Relaxed structures from a DFT study of a 5-layer stack of BN in Ab Ca Ab Bc Ca stacking; sites lettered from the bottom, anions in capitals

They can include metastable forms, forms that only their symmetry keeps from distorting, and reference structures, such as a clean host or a free molecule. Many lattices were held, and may come from another functional.

A free-standing sheet (5 B and 5 N atoms), relaxed in r2SCAN+rVV10:
10
Lattice="2.1632 -1.2489 0 2.1632 1.2489 0 0 0 27" pbc="T T F"
N 0 0 6.961
B 1.442 0 6.963
B 0 0 10.237
N 2.884 0 10.237
N 0 0 13.498
B 1.442 0 13.499
N 1.442 0 16.762
B 2.884 0 16.763
B 0 0 20.039
N 2.884 0 20.04

A free-standing sheet (5 B and 5 N atoms), relaxed in rev-vdW-DF2:
10
Lattice="2.1726 -1.2544 0 2.1726 1.2544 0 0 0 27" pbc="T T F"
N 0 0 6.97
B 1.448 0 6.971
B 0 0 10.24
N 2.897 0 10.24
N 0 0 13.498
B 1.448 0 13.499
N 1.448 0 16.759
B 2.897 0 16.76
B 0 0 20.031
N 2.897 0 20.032

A free-standing sheet (5 B and 5 N atoms), relaxed in optB86b-vdW:
10
Lattice="2.1739 -1.2551 0 2.1739 1.2551 0 0 0 27" pbc="T T F"
N 0 0 6.996
B 1.449 0 6.996
B 0 0 10.251
N 2.899 0 10.251
N 0 0 13.498
B 1.449 0 13.499
N 1.449 0 16.748
B 2.899 0 16.749
B 0 0 20.006
N 2.899 0 20.006

A free-standing sheet (5 B and 5 N atoms), relaxed in LDA:
10
Lattice="2.156 -1.2447 0 2.156 1.2447 0 0 0 27" pbc="T T F"
N 0 0 7.044
B 1.437 0 7.045
B 0 0 10.268
N 2.875 0 10.269
N 0 0 13.497
B 1.437 0 13.498
N 1.437 0 16.73
B 2.875 0 16.731
B 0 0 19.958
N 2.875 0 19.96
